Relaxed structures from a DFT study of C on In's site at the intrinsic stacking fault on (111) in InAs (F-43m)

They can include metastable forms, forms that only their symmetry keeps from distorting, and reference structures, such as a clean host or a free molecule. Many lattices were held, and may come from another functional. Learned potentials proposed many of the starting structures, and made any amorphous part.

A periodic cell with the fault and a point defect at one site (96 As, 1 C and 95 In atoms, charge +1), relaxed in r2SCAN:
192
Lattice="13.0058 -7.5089 0 0 15.0178 0 0 0 28.3332" pbc="T T T"
In 6.502 -3.753 -0.001
In 8.67 0.002 -0.001
In 10.843 3.756 -0.001
In 0.002 7.506 -0.001
In 4.338 7.506 -0.001
In 8.675 7.511 -0.001
As 10.826 -3.747 2.636
As 0.001 0 2.641
As 4.337 0 2.641
As 2.169 3.754 2.641
As 6.517 3.762 2.636
As 2.169 11.249 2.636
As 6.509 -3.757 2.662
As 8.676 -0.003 2.662
As 10.835 3.752 2.662
As 0.002 7.514 2.662
As 4.336 7.514 2.662
As 8.668 7.506 2.662
In 12.994 -4.998 3.508
In 6.502 -1.25 3.534
In 4.35 2.511 3.508
In 2.169 6.254 3.534
In 10.843 6.259 3.534
In 2.169 13.752 3.508
In 8.678 -5.011 3.553
In 10.847 -1.253 3.553
In 8.666 2.498 3.553
In 6.497 6.255 3.553
In 0 10.02 3.553
In 4.338 10.02 3.553
As 12.986 -4.995 6.168
As 6.504 -1.252 6.197
As 10.855 -1.257 6.221
As 4.353 2.514 6.169
As 8.656 2.491 6.221
As 13.002 2.521 6.221
As 2.167 6.26 6.197
As 6.485 6.251 6.221
As 10.836 6.257 6.197
As 4.338 10.03 6.221
As 8.684 10 6.221
As 2.167 13.745 6.169
In 2.167 1.252 6.942
In 4.338 -2.477 7.11
In 8.673 -2.504 7.078
In 6.482 1.236 7.11
In 10.838 1.252 7.097
In 0.024 4.996 7.11
In 4.311 4.996 7.11
In 8.667 5.005 7.078
In 13.002 5.032 7.11
In 10.858 8.745 7.11
In 2.167 8.764 7.078
In 6.502 8.761 7.097
As 2.166 1.251 9.596
As 8.661 -2.498 9.735
As 8.676 5.01 9.736
As 2.166 8.751 9.736
As 10.883 -6.279 9.786
As 4.328 -2.451 9.786
As 6.454 1.23 9.786
As 10.836 1.252 9.763
As 0.04 4.976 9.786
As 4.291 4.976 9.786
As 6.501 8.76 9.763
As 0.003 12.567 9.786
In 10.834 -3.753 10.593
In 6.491 -3.741 10.636
In 8.653 0.002 10.636
In 6.504 3.756 10.594
In 10.847 3.768 10.636
In 0.005 7.494 10.636
In 4.327 7.494 10.636
In 8.685 7.511 10.636
In 2.166 11.26 10.593
In 0.107 0.063 10.698
In 4.225 0.063 10.698
In 2.166 3.629 10.697
As 6.415 -3.689 13.299
As 10.788 -3.727 13.253
As 8.566 0.041 13.299
As 6.549 3.782 13.253
As 10.923 3.822 13.299
As 0.012 7.4 13.299
As 4.318 7.399 13.299
As 8.77 7.55 13.298
As 2.166 11.208 13.253
As 0.439 0.255 13.442
As 3.891 0.255 13.442
As 2.165 3.243 13.441
C 2.163 1.25 14.134
In 10.835 1.251 14.15
In 6.5 8.759 14.15
In 10.972 -6.185 14.188
In 8.621 -2.477 14.176
In 4.203 -2.421 14.188
In 6.363 1.323 14.188
In 4.326 4.85 14.188
In 0.004 4.851 14.187
In 8.715 5.032 14.176
In 2.165 8.706 14.176
In 0.129 12.596 14.188
As 2.167 1.25 16.274
As 10.83 -6.245 16.829
As 8.671 -2.504 16.831
As 12.99 -2.503 16.828
As 6.51 1.264 16.828
As 10.837 1.252 16.809
As 4.349 5.006 16.828
As 8.668 5.005 16.831
As 2.167 8.762 16.831
As 6.502 8.76 16.809
As 0.006 12.502 16.828
As 4.328 12.501 16.828
In 0.041 0.024 17.548
In 4.294 0.023 17.548
In 2.167 3.707 17.547
In 10.833 -3.752 17.734
In 8.68 -0.003 17.709
In 13.004 0.01 17.709
In 10.83 3.749 17.709
In 6.507 3.757 17.734
In 4.336 7.519 17.709
In 8.661 7.506 17.709
In 2.167 11.258 17.734
In 6.51 11.257 17.708
As 0.048 0.028 20.234
As 4.287 0.028 20.233
As 2.168 3.698 20.233
As 10.834 -3.752 20.376
As 8.663 0.011 20.355
As 13 -0.013 20.355
As 6.508 3.757 20.376
As 10.853 3.755 20.355
As 4.342 7.496 20.355
As 8.679 7.521 20.356
As 2.168 11.258 20.376
As 6.489 11.264 20.355
In 2.168 -1.239 21.214
In 6.461 -1.227 21.178
In 0.011 2.497 21.214
In 4.325 2.497 21.214
In 2.168 6.209 21.178
In 10.881 6.282 21.178
In 8.661 -4.996 21.252
In 10.826 -1.247 21.253
In 8.682 2.512 21.253
In 6.517 6.262 21.253
In 0.003 9.998 21.252
In 4.333 9.998 21.253
As 6.482 -1.239 23.846
As 2.169 6.232 23.846
As 10.862 6.27 23.846
As 8.667 -5.002 23.903
As 2.169 -1.246 23.872
As 10.833 -1.249 23.903
As 0.007 2.5 23.872
As 4.332 2.5 23.871
As 8.678 2.507 23.903
As 6.511 6.26 23.903
As 0.003 10.005 23.903
As 4.336 10.005 23.903
In 10.844 -6.256 24.769
In 4.334 -2.5 24.769
In 8.649 -2.49 24.765
In 2.17 1.252 24.773
In 6.501 1.253 24.769
In 10.84 1.251 24.796
In 0.002 5.002 24.769
In 4.336 5.002 24.769
In 8.695 5.019 24.765
In 2.169 8.734 24.765
In 6.505 8.76 24.796
In 0.005 12.517 24.769
As 10.839 -6.256 27.429
As 4.337 -2.504 27.429
As 8.658 -2.495 27.426
As 2.17 1.251 27.429
As 6.506 1.252 27.429
As 0.001 5.006 27.429
As 4.339 5.006 27.429
As 8.687 5.014 27.426
As 2.17 8.744 27.426
As 0.002 12.514 27.429
As 10.84 1.251 27.451
As 6.505 8.76 27.451
In 10.83 -3.748 28.306
In 0.002 0 28.315
In 4.338 0 28.315
In 2.17 3.755 28.315
In 6.515 3.761 28.306
In 2.17 11.251 28.306

A periodic cell with the fault and a point defect at one site (96 As, 1 C and 95 In atoms, charge +1), relaxed in r2SCAN:
192
Lattice="13.0058 -7.5089 0 0 15.0178 0 0 0 28.3332" pbc="T T T"
In 6.517 -3.763 0.014
In 6.489 3.746 0.014
In 0 7.525 0.014
As 0 0 2.643
As 8.671 0 2.642
As 4.336 7.509 2.642
As 6.54 -3.776 2.684
As 10.836 -3.745 2.661
As 4.345 -0.003 2.661
As 6.467 3.733 2.684
As 10.831 3.748 2.661
As 2.17 3.764 2.661
As 8.661 7.506 2.661
As 0 7.551 2.684
As 2.175 11.257 2.661
In 2.17 -1.252 3.513
In 6.516 -1.263 3.535
In 10.842 -1.234 3.535
In 0.001 2.505 3.513
In 8.654 2.497 3.535
In 6.49 6.246 3.535
In 2.165 6.274 3.535
In 10.837 6.256 3.513
In 4.352 10.006 3.535
In 8.71 -5.029 3.6
In 4.296 2.48 3.6
In 0 10.057 3.6
As 2.184 -1.26 6.179
As 6.53 -1.264 6.195
As 10.836 -1.222 6.195
As 0.001 2.521 6.18
As 8.647 2.486 6.196
As 6.477 6.245 6.195
As 10.822 6.248 6.18
As 2.171 6.286 6.195
As 4.36 9.995 6.195
As 8.751 -5.052 6.289
As 4.256 2.457 6.289
As 0.001 10.104 6.288
In 4.358 -2.515 7.046
In 0.001 5.032 7.046
In 8.649 4.993 7.046
In 8.697 -2.518 7.092
In 6.477 1.237 7.092
In 10.84 1.282 7.092
In 4.31 4.99 7.092
In 6.53 8.746 7.092
In 2.168 8.791 7.092
In 10.952 -6.323 7.161
In 2.056 1.187 7.162
In 0.001 12.646 7.161
As 8.759 -2.562 9.747
As 4.376 -2.527 9.698
As 6.406 1.204 9.747
As 10.847 1.359 9.747
As 4.246 4.945 9.747
As 8.63 4.982 9.698
As 0 5.053 9.698
As 6.601 8.714 9.747
As 2.161 8.867 9.747
As 11.277 -6.511 9.902
As 1.729 0.998 9.902
As 0 13.022 9.902
In 6.55 -3.781 10.61
In 10.965 -3.839 10.641
In 4.199 -0.067 10.642
C 0.001 0.001 10.598
In 8.671 0.001 10.613
In 2.041 3.67 10.642
In 6.457 3.728 10.61
In 10.849 3.908 10.642
In 8.809 7.442 10.642
In 4.337 7.509 10.613
In 0.001 7.562 10.61
In 2.157 11.415 10.641
As 0 0 12.74
As 6.498 -3.752 13.266
As 10.841 -3.74 13.28
As 4.346 -0.009 13.28
As 8.67 0 13.272
As 10.825 3.749 13.28
As 2.165 3.768 13.28
As 6.508 3.757 13.266
As 0 7.504 13.266
As 4.335 7.508 13.272
As 8.66 7.5 13.28
As 2.181 11.258 13.28
In 10.876 -6.279 14.008
In 2.129 1.229 14.008
In 0 12.558 14.008
In 4.339 -2.506 14.181
In 8.654 -2.501 14.167
In 10.844 1.236 14.167
In 6.512 1.264 14.167
In 0 5.011 14.181
In 4.351 5.007 14.167
In 8.666 5.003 14.181
In 2.161 8.745 14.167
In 6.493 8.773 14.167
As 10.883 -6.283 16.704
As 2.124 1.226 16.704
As 0.001 12.566 16.704
As 4.344 -2.508 16.828
As 8.677 -2.506 16.821
As 6.497 1.248 16.822
As 10.839 1.258 16.821
As 0 5.016 16.828
As 4.33 5.002 16.822
As 8.663 5.001 16.828
As 2.168 8.767 16.821
As 6.509 8.757 16.821
In 6.513 -3.759 17.714
In 10.847 -3.788 17.661
In 0.001 0 17.713
In 4.303 0.009 17.661
In 8.671 0 17.71
In 2.16 3.721 17.661
In 6.495 3.749 17.714
In 10.864 3.779 17.661
In 0.001 7.519 17.714
In 4.336 7.509 17.71
In 8.705 7.518 17.661
In 2.144 11.288 17.661
As 10.838 -3.771 20.324
As 4.322 0.008 20.324
As 2.168 3.738 20.324
As 10.852 3.762 20.324
As 8.684 7.517 20.324
As 2.154 11.271 20.324
As 6.501 -3.754 20.363
As 0 0 20.36
As 8.671 -0.001 20.361
As 6.505 3.755 20.363
As 0 7.506 20.363
As 4.335 7.508 20.361
In 8.674 -5.008 21.238
In 2.172 -1.254 21.239
In 10.838 -1.268 21.23
In 6.489 -1.243 21.23
In 0 2.508 21.239
In 4.333 2.501 21.238
In 8.685 2.51 21.23
In 2.168 6.241 21.23
In 6.517 6.266 21.23
In 10.834 6.255 21.239
In 0 10.015 21.238
In 4.321 10.019 21.23
As 8.671 -5.006 23.893
As 2.171 -1.254 23.899
As 10.839 -1.26 23.891
As 6.496 -1.249 23.89
As 0 2.507 23.899
As 4.335 2.502 23.893
As 8.677 2.507 23.891
As 2.167 6.249 23.891
As 6.51 6.26 23.891
As 10.835 6.255 23.899
As 0 10.012 23.893
As 4.329 10.016 23.89
In 10.838 -6.257 24.781
In 4.338 -2.505 24.797
In 8.666 -2.502 24.775
In 10.84 1.246 24.775
In 2.169 1.252 24.781
In 6.507 1.255 24.775
In 0 5.008 24.798
In 4.341 5.007 24.775
In 8.669 5.004 24.798
In 2.167 8.755 24.775
In 6.5 8.764 24.775
In 0 12.514 24.781
As 10.836 -6.256 27.441
As 8.669 -2.504 27.436
As 2.17 1.253 27.441
As 6.503 1.253 27.436
As 10.84 1.25 27.436
As 4.337 5.005 27.436
As 2.167 8.759 27.436
As 6.503 8.762 27.436
As 0 12.511 27.442
As 4.344 -2.508 27.462
As 0 5.016 27.462
As 8.662 5.001 27.462
In 10.835 -3.753 28.329
In 0 0 28.315
In 4.339 0.003 28.329
In 8.671 0 28.317
In 10.839 3.75 28.329
In 2.172 3.756 28.329
In 4.336 7.509 28.317
In 8.668 7.512 28.329
In 2.168 11.259 28.329

A periodic cell with the fault and a point defect at one site (96 As, 1 C and 95 In atoms, charge +1), relaxed in r2SCAN:
192
Lattice="13.0058 -7.5089 0 0 15.0178 0 0 0 28.3332" pbc="T T T"
In 8.671 0 0.004
In 4.335 7.509 0.004
As 10.836 -3.754 2.634
As 6.488 -3.746 2.63
As -0.001 0 2.64
As 4.336 0.001 2.633
As 2.168 3.755 2.633
As 6.516 3.763 2.63
As 10.838 3.753 2.634
As -0.001 7.493 2.63
As 8.669 7.51 2.634
As 2.167 11.262 2.634
As 8.67 0 2.661
As 4.335 7.509 2.661
In 8.66 -5 3.511
In 2.17 -1.253 3.521
In 6.498 -1.25 3.54
In 10.84 -1.255 3.54
In 0 2.506 3.521
In 4.345 2.509 3.511
In 8.673 2.507 3.54
In 2.166 6.254 3.54
In 6.507 6.258 3.54
In 10.835 6.256 3.521
In 0 10 3.511
In 4.332 10.016 3.54
As 8.656 -4.998 6.173
As 2.171 -1.253 6.181
As 6.501 -1.255 6.204
As 10.842 -1.249 6.203
As -0.001 2.508 6.181
As 4.348 2.511 6.173
As 8.667 2.507 6.203
As 2.163 6.259 6.203
As 6.504 6.253 6.203
As 10.834 6.256 6.181
As -0.001 9.997 6.173
As 4.338 10.016 6.204
In 10.826 -6.25 7.039
In 2.179 1.259 7.039
In 0 12.502 7.039
In 4.33 -2.499 7.095
In 8.677 -2.503 7.088
In 6.499 1.248 7.087
In 10.836 1.258 7.088
In 0 5.001 7.095
In 4.329 5.006 7.087
In 8.675 5.009 7.095
In 2.17 8.767 7.087
In 6.507 8.756 7.088
As 10.823 -6.248 9.698
As 2.184 1.261 9.698
As 0 12.498 9.698
As 4.329 -2.499 9.762
As 8.684 -2.507 9.753
As 6.493 1.243 9.753
As 10.836 1.265 9.753
As 0 4.999 9.762
As 4.323 5.002 9.753
As 8.677 5.01 9.762
As 2.171 8.774 9.753
As 6.514 8.752 9.753
In 0.001 0.001 10.487
In 6.508 -3.756 10.623
In 8.671 0.001 10.637
In 6.5 3.753 10.622
In 0.001 7.514 10.622
In 4.336 7.51 10.637
In 10.845 -3.775 10.655
In 4.315 0.006 10.655
In 2.163 3.734 10.655
In 10.854 3.77 10.656
In 8.692 7.515 10.656
In 2.153 11.279 10.655
As 0.001 0 13.147
As 6.505 -3.755 13.289
As 10.843 -3.808 13.34
As 4.288 0.023 13.34
As 8.671 0 13.31
As 2.165 3.701 13.34
As 6.502 3.754 13.288
As 10.884 3.785 13.341
As 0.001 7.511 13.289
As 4.336 7.509 13.31
As 8.72 7.532 13.341
As 2.124 11.293 13.34
In 4.334 -2.502 14.155
In 8.678 -2.516 14.182
In 6.489 1.251 14.182
In 10.846 1.264 14.182
In 0 5.003 14.154
In 4.329 4.993 14.182
In 8.673 5.007 14.155
In 2.161 8.773 14.182
In 6.518 8.76 14.182
In 10.949 -6.321 14.252
In 2.058 1.188 14.252
In 0.001 12.642 14.252
As 8.752 -2.566 16.844
As 4.373 -2.525 16.818
As 6.409 1.213 16.844
As 10.855 1.353 16.844
As 4.256 4.942 16.844
As 0.001 5.048 16.818
As 8.635 4.984 16.818
As 6.601 8.722 16.844
As 2.155 8.86 16.844
As 11.279 -6.511 16.996
As 1.731 0.998 16.997
As 0.002 13.021 16.996
In 6.547 -3.779 17.717
In 10.953 -3.845 17.732
In 4.203 -0.054 17.732
C 0.003 0 17.698
In 8.673 0.001 17.695
In 2.056 3.665 17.732
In 6.462 3.73 17.717
In 10.861 3.898 17.733
In 4.338 7.508 17.695
In 8.808 7.455 17.732
In 0.002 7.557 17.717
In 2.148 11.406 17.732
As 0.001 -0.001 19.813
As 8.671 -0.001 20.345
As 4.336 7.507 20.345
As 6.505 -3.756 20.364
As 10.825 -3.754 20.365
As 4.344 0.01 20.365
As 10.845 3.741 20.365
As 2.182 3.754 20.365
As 6.503 3.753 20.364
As 0 7.509 20.364
As 8.663 7.519 20.365
As 2.163 11.25 20.365
In 2.13 -1.23 21.088
In 0.001 2.457 21.088
In 10.878 6.279 21.088
In 6.513 -1.256 21.246
In 10.837 -1.243 21.245
In 8.664 2.496 21.246
In 2.17 6.266 21.245
In 6.495 6.253 21.246
In 4.344 10.004 21.245
In 8.664 -5.002 21.265
In 4.344 2.506 21.265
In 0.001 10.002 21.265
As 2.119 -1.224 23.774
As 0 2.446 23.774
As 10.887 6.285 23.774
As 8.669 -5.006 23.91
As 10.833 -1.264 23.893
As 6.496 -1.242 23.893
As 4.338 2.503 23.91
As 8.683 2.503 23.893
As 2.173 6.245 23.893
As 6.51 6.267 23.893
As 0 10.009 23.91
As 4.323 10.012 23.893
In 4.294 -2.48 24.716
In 0 4.957 24.716
In 8.713 5.029 24.716
In 10.85 -6.265 24.755
In 8.659 -2.501 24.789
In 2.157 1.244 24.755
In 10.842 1.238 24.789
In 6.512 1.26 24.789
In 4.348 5.008 24.789
In 2.165 8.747 24.789
In 6.495 8.769 24.789
In 0 12.527 24.755
As 10.843 -6.261 27.412
As 4.313 -2.491 27.384
As 8.664 -2.5 27.44
As 2.162 1.248 27.412
As 10.838 1.244 27.44
As 6.508 1.255 27.44
As -0.001 4.981 27.384
As 4.341 5.009 27.44
As 8.691 5.018 27.384
As 2.167 8.753 27.44
As 6.497 8.764 27.44
As 0 12.52 27.412
In 10.839 -3.758 28.307
In 6.48 -3.742 28.302
In 0 0 28.316
In 4.332 0.001 28.307
In 2.167 3.751 28.307
In 6.525 3.767 28.302
In 10.84 3.757 28.307
In 0 7.483 28.302
In 8.674 7.51 28.307
In 2.165 11.265 28.307

A periodic cell with the fault and a point defect at one site (96 As, 1 C and 95 In atoms, charge +1), relaxed in r2SCAN:
192
Lattice="13.0058 -7.5089 0 0 15.0178 0 0 0 28.3332" pbc="T T T"
In 10.829 -3.749 0.007
In 6.513 3.76 0.008
In 2.168 11.252 0.007
As 0.048 0.028 2.523
As 4.288 0.028 2.522
As 2.168 3.699 2.522
As 8.665 0.009 2.639
As 13.002 -0.01 2.639
As 10.849 3.756 2.639
As 4.34 7.499 2.639
As 8.677 7.518 2.639
As 6.493 11.265 2.639
As 10.837 -3.753 2.652
As 6.505 3.756 2.653
As 2.168 11.261 2.652
In 8.664 -4.997 3.533
In 2.168 -1.239 3.5
In 6.463 -1.228 3.464
In 10.828 -1.249 3.533
In 0.011 2.497 3.5
In 4.325 2.497 3.5
In 8.678 2.511 3.533
In 2.168 6.21 3.464
In 6.514 6.26 3.533
In 10.879 6.281 3.464
In 0.004 10.002 3.533
In 4.333 10.002 3.533
As 6.483 -1.24 6.131
As 2.168 6.235 6.131
As 10.858 6.269 6.131
As 8.667 -5.003 6.184
As 2.168 -1.245 6.158
As 10.835 -1.249 6.184
As 0.006 2.5 6.158
As 4.33 2.5 6.157
As 8.675 2.506 6.185
As 6.507 6.26 6.185
As 0 10.008 6.184
As 4.335 10.008 6.184
In 8.652 -2.491 7.046
In 8.69 5.018 7.047
In 2.168 8.739 7.046
In 10.843 -6.257 7.054
In 4.333 -2.499 7.053
In 2.168 1.252 7.063
In 6.499 1.252 7.053
In 10.839 1.252 7.078
In 0.003 5.003 7.054
In 4.334 5.003 7.053
In 6.503 8.761 7.077
In 0.003 12.519 7.054
As 10.84 -6.259 9.712
As 4.337 -2.501 9.712
As 8.664 -2.498 9.706
As 2.169 1.252 9.719
As 6.503 1.25 9.712
As 10.839 1.252 9.733
As 0.003 5.007 9.712
As 4.334 5.007 9.712
As 8.679 5.011 9.706
As 2.169 8.752 9.706
As 6.504 8.761 9.733
As 0 12.517 9.712
In 10.836 -3.752 10.594
In 6.505 -3.749 10.615
In 0.001 0.001 10.61
In 4.337 0 10.61
In 8.669 -0.002 10.615
In 2.169 3.756 10.61
In 6.507 3.757 10.595
In 10.839 3.76 10.615
In 0.005 7.508 10.615
In 4.333 7.508 10.615
In 8.675 7.507 10.615
In 2.169 11.26 10.594
As 10.84 -3.756 13.265
As 6.509 -3.749 13.284
As 4.339 -0.002 13.278
As 8.668 -0.009 13.284
As 2.168 3.758 13.278
As 6.501 3.753 13.265
As 10.832 3.76 13.284
As 0.008 7.511 13.284
As 4.327 7.511 13.284
As 8.673 7.5 13.284
As 13.002 7.506 13.278
As 2.167 11.265 13.265
In 10.836 -6.254 14.167
In 8.683 -2.511 14.186
In 13.001 -2.504 14.167
In 2.167 1.251 14.152
In 6.504 1.255 14.167
In 10.838 1.251 14.156
In 4.339 5.005 14.167
In 8.657 4.998 14.186
In 2.167 8.776 14.186
In 6.502 8.76 14.156
In 0.002 12.511 14.167
In 4.332 12.511 14.167
As 4.343 -2.509 16.839
As 6.512 1.248 16.839
As 2.168 1.251 16.822
As 10.839 1.251 16.824
As -0.001 5.014 16.839
As 4.337 5.014 16.839
As 12.999 5 16.839
As 6.503 8.76 16.824
As 10.83 8.757 16.839
As 8.708 -2.524 16.862
As 8.634 4.985 16.862
As 2.168 8.803 16.862
In 6.52 -3.759 17.714
In -0.001 -0.001 17.692
In 4.338 -0.001 17.692
In 8.683 -0.012 17.714
In 10.823 3.75 17.714
In 2.169 3.756 17.692
In 0.005 7.525 17.714
In 4.332 7.525 17.714
In 8.659 7.497 17.714
In 10.879 -3.777 17.778
In 6.464 3.731 17.778
In 2.169 11.309 17.778
As 6.526 -3.768 20.374
As 4.353 -0.01 20.358
As 8.694 -0.013 20.374
As 10.816 3.74 20.374
As 2.168 3.774 20.358
As 0 7.535 20.374
As 4.336 7.534 20.374
As 8.648 7.495 20.374
As 12.988 7.498 20.358
As 10.919 -3.801 20.465
As 6.423 3.707 20.465
As 2.168 11.356 20.465
In 6.524 -1.264 21.235
In 10.818 6.245 21.235
In 2.168 6.281 21.235
In 8.697 -5.02 21.265
In 10.863 -1.267 21.265
In 2.168 -1.119 21.338
In 0.115 2.437 21.338
In 4.222 2.437 21.338
In 8.646 2.489 21.266
In 6.479 6.242 21.266
In 0.002 10.04 21.265
In 4.335 10.04 21.265
As 8.764 -5.048 23.921
As 6.535 -1.271 23.891
As 10.921 -1.31 23.921
As 8.578 2.46 23.921
As 6.42 6.198 23.921
As 10.806 6.238 23.891
As 2.167 6.293 23.891
As 0.011 10.113 23.921
As 4.327 10.112 23.921
As 2.168 -0.747 24.081
As 0.436 2.25 24.081
As 3.899 2.25 24.081
In 10.975 -6.308 24.814
In 8.713 -2.527 24.785
In 4.311 -2.361 24.813
In 6.368 1.2 24.814
C 2.168 1.252 24.787
In 10.839 1.252 24.78
In 0.111 4.913 24.814
In 4.224 4.913 24.814
In 8.629 4.981 24.785
In 2.169 8.809 24.785
In 6.505 8.76 24.78
In 0.025 12.658 24.814
As 2.168 1.251 26.901
As 10.829 -6.248 27.446
As 8.671 -2.504 27.435
As 12.993 -2.5 27.446
As 6.512 1.261 27.446
As 10.838 1.251 27.429
As 4.349 5.008 27.446
As 8.67 5.005 27.435
As 2.168 8.761 27.435
As 6.503 8.76 27.429
As 0.004 12.502 27.446
As 4.332 12.502 27.446
In 0.039 0.022 28.171
In 4.297 0.022 28.17
In 2.168 3.71 28.17
In 6.513 -3.76 28.325
In 8.68 -0.006 28.325
In 10.829 3.749 28.325
In 0.001 7.52 28.325
In 4.335 7.52 28.325
In 8.661 7.503 28.325

A periodic cell with the fault and a point defect at one site (96 As, 1 C and 95 In atoms, charge +1), relaxed in r2SCAN:
192
Lattice="13.0058 -7.5089 0 0 15.0178 0 0 0 28.3332" pbc="T T T"
In 10.95 -3.846 0.019
In 4.2 -0.05 0.019
In 2.056 3.663 0.02
In 10.862 3.898 0.02
In 8.808 7.459 0.02
In 2.144 11.405 0.019
As 0.001 0 2.108
As 6.504 -3.755 2.641
As 8.671 0 2.636
As 6.503 3.755 2.641
As 0 7.509 2.641
As 4.336 7.509 2.636
As 10.826 -3.751 2.652
As 4.345 0.01 2.652
As 10.842 3.742 2.652
As 2.181 3.758 2.652
As 8.662 7.519 2.652
As 2.164 11.25 2.651
In 2.13 -1.229 3.377
In 0.001 2.459 3.377
In 10.877 6.28 3.377
In 8.662 -5 3.545
In 6.513 -1.258 3.532
In 10.839 -1.24 3.532
In 4.346 2.509 3.545
In 8.661 2.498 3.532
In 2.168 6.269 3.532
In 6.494 6.252 3.532
In 0.001 10.001 3.545
In 4.346 10.007 3.532
As 2.12 -1.224 6.062
As 0 2.448 6.062
As 10.886 6.285 6.062
As 8.67 -5.005 6.19
As 10.834 -1.261 6.179
As 6.497 -1.243 6.179
As 4.337 2.504 6.19
As 8.681 2.504 6.179
As 2.172 6.248 6.179
As 6.509 6.266 6.179
As 0 10.01 6.19
As 4.326 10.013 6.179
In 10.85 -6.263 7.039
In 4.295 -2.479 7.003
In 2.158 1.245 7.039
In 0.001 4.959 7.003
In 8.712 5.029 7.004
In 0.001 12.527 7.04
In 8.661 -2.502 7.072
In 10.843 1.243 7.072
In 6.509 1.26 7.072
In 4.346 5.007 7.072
In 2.164 8.752 7.072
In 6.498 8.769 7.072
As 10.844 -6.261 9.696
As 4.316 -2.492 9.67
As 8.668 -2.503 9.722
As 2.162 1.248 9.696
As 10.839 1.249 9.722
As 6.505 1.254 9.722
As 0 4.984 9.67
As 4.338 5.007 9.722
As 8.69 5.017 9.671
As 2.167 8.758 9.722
As 6.501 8.763 9.722
As 0 12.521 9.696
In 10.842 -3.759 10.598
In 6.484 -3.743 10.59
In 0.001 0 10.606
In 4.33 0 10.598
In 8.671 0 10.614
In 2.164 3.75 10.598
In 6.522 3.766 10.59
In 10.841 3.76 10.598
In 0 7.487 10.59
In 4.336 7.51 10.614
In 8.677 7.508 10.598
In 2.166 11.269 10.599
As 13.004 -7.508 13.27
As 10.841 -3.754 13.265
As 6.493 -3.749 13.258
As 4.332 -0.004 13.266
As 8.669 0 13.275
As 2.162 3.755 13.266
As 6.511 3.76 13.258
As 10.834 3.758 13.266
As -0.001 7.498 13.258
As 4.334 7.509 13.275
As 8.671 7.505 13.266
As 2.169 11.267 13.266
In 10.834 -6.256 14.157
In 4.333 -2.503 14.176
In 8.666 -2.508 14.152
In 13.004 -2.503 14.176
In 2.168 1.252 14.157
In 6.498 1.257 14.152
In 10.843 1.251 14.151
In 4.337 5.001 14.151
In 8.669 5.006 14.176
In 13.004 5.004 14.157
In 2.16 8.76 14.152
In 6.504 8.766 14.152
As 10.835 -6.254 16.826
As 4.343 -2.506 16.847
As 8.67 -2.504 16.82
As 2.17 1.254 16.826
As 6.5 1.255 16.821
As 10.84 1.254 16.82
As 0 5.017 16.847
As 4.335 5.004 16.82
As 8.662 5.003 16.847
As 2.165 8.763 16.82
As 6.504 8.764 16.82
As 0 12.513 16.826
In 6.517 -3.761 17.731
In 10.834 -3.752 17.715
In 0 0.001 17.698
In 4.338 0.005 17.715
In 8.671 0.001 17.697
In 6.489 3.748 17.731
In 2.171 3.757 17.715
In 10.839 3.752 17.715
In 0 7.527 17.731
In 4.335 7.51 17.697
In 8.668 7.514 17.715
In 2.166 11.261 17.715
As 6.539 -3.774 20.4
As 10.836 -3.745 20.379
As -0.001 0.001 20.36
As 4.343 -0.002 20.379
As 8.67 0.001 20.357
As 6.466 3.735 20.4
As 10.831 3.749 20.379
As 2.169 3.764 20.379
As 4.335 7.51 20.357
As 8.661 7.507 20.379
As 0 7.552 20.4
As 2.174 11.258 20.379
In 2.169 -1.251 21.231
In 0 2.506 21.231
In 10.836 6.257 21.231
In 8.71 -5.027 21.317
In 6.516 -1.262 21.252
In 10.842 -1.234 21.252
In 4.296 2.482 21.317
In 8.654 2.499 21.252
In 6.49 6.247 21.252
In 2.164 6.275 21.252
In 4.352 10.008 21.252
In 0 10.058 21.317
As 2.185 -1.261 23.898
As 6.526 -1.264 23.913
As 10.838 -1.224 23.913
As 0 2.523 23.898
As 8.648 2.49 23.913
As 6.479 6.245 23.913
As 10.821 6.248 23.898
As 2.168 6.285 23.913
As 4.358 9.998 23.913
As 8.751 -5.052 24.005
As 4.255 2.457 24.005
As 0 10.105 24.005
In 4.356 -2.514 24.773
In 8.695 -2.517 24.805
In 6.478 1.239 24.805
In 10.839 1.281 24.805
In 0 5.031 24.774
In 4.311 4.992 24.805
In 8.65 4.994 24.774
In 6.529 8.748 24.805
In 2.167 8.79 24.805
In 10.953 -6.323 24.878
In 2.054 1.186 24.879
In 0 12.648 24.878
As 4.367 -2.521 27.429
As 0 5.043 27.429
As 8.638 4.988 27.429
As 8.753 -2.56 27.46
As 6.411 1.209 27.46
As 10.848 1.353 27.46
As 4.253 4.948 27.46
As 6.596 8.719 27.461
As 2.159 8.86 27.46
As 11.275 -6.509 27.621
As 1.732 1 27.621
As 0 13.019 27.621
In 6.546 -3.778 28.323
C 0.002 0 28.327
In 8.672 0.001 28.32
In 6.461 3.73 28.324
In 4.337 7.509 28.32
In 0.001 7.558 28.324
